Relaxed crystal structures

Nb5In2 (C2/m), relaxed in r2SCAN:
{"group": "C2/m", "cell": {"a": 10.082, "b": 3.565, "c": 7.452, "beta": 96.56}, "sites": [["Nb", "2a", 0, 0, 0], ["Nb", "4i", 0.1488, 0, 0.4229], ["Nb", "4i", 0.3022, 0, 0.8665], ["In", "4i", 0.4202, 0, 0.2837]]}

Nb3Rh (Pm-3n), relaxed in r2SCAN:
{"group": "Pm-3n", "cell": {"a": 5.149}, "sites": [["Nb", "6c", 0.25, 0, 0.5], ["Rh", "2a", 0, 0, 0]]}

Nb3Au (Pm-3n), relaxed in r2SCAN:
{"group": "Pm-3n", "cell": {"a": 5.218}, "sites": [["Nb", "6c", 0.25, 0, 0.5], ["Au", "2a", 0, 0, 0]]}

Nb4NiSi (P4/mcc), relaxed in r2SCAN:
{"group": "P4/mcc", "cell": {"a": 6.219, "c": 4.947}, "sites": [["Nb", "8m", 0.1551, 0.3364, 0], ["Ni", "2a", 0, 0, 0.25], ["Si", "2c", 0.5, 0.5, 0.25]]}

Nb4FeSi (P4/mcc), relaxed in r2SCAN:
{"group": "P4/mcc", "cell": {"a": 6.244, "c": 4.981}, "sites": [["Nb", "8m", 0.1557, 0.3354, 0], ["Fe", "2a", 0, 0, 0.25], ["Si", "2c", 0.5, 0.5, 0.25]]}

Nb3Si (I-4), relaxed in r2SCAN:
{"group": "I-4", "cell": {"a": 10.292, "c": 5.147}, "sites": [["Nb", "8g", 0.014, 0.143, 0.2356], ["Nb", "8g", 0.0822, 0.5968, 0.0124], ["Nb", "8g", 0.1926, 0.7165, 0.4961], ["Si", "8g", 0.0263, 0.2086, 0.7323]]}
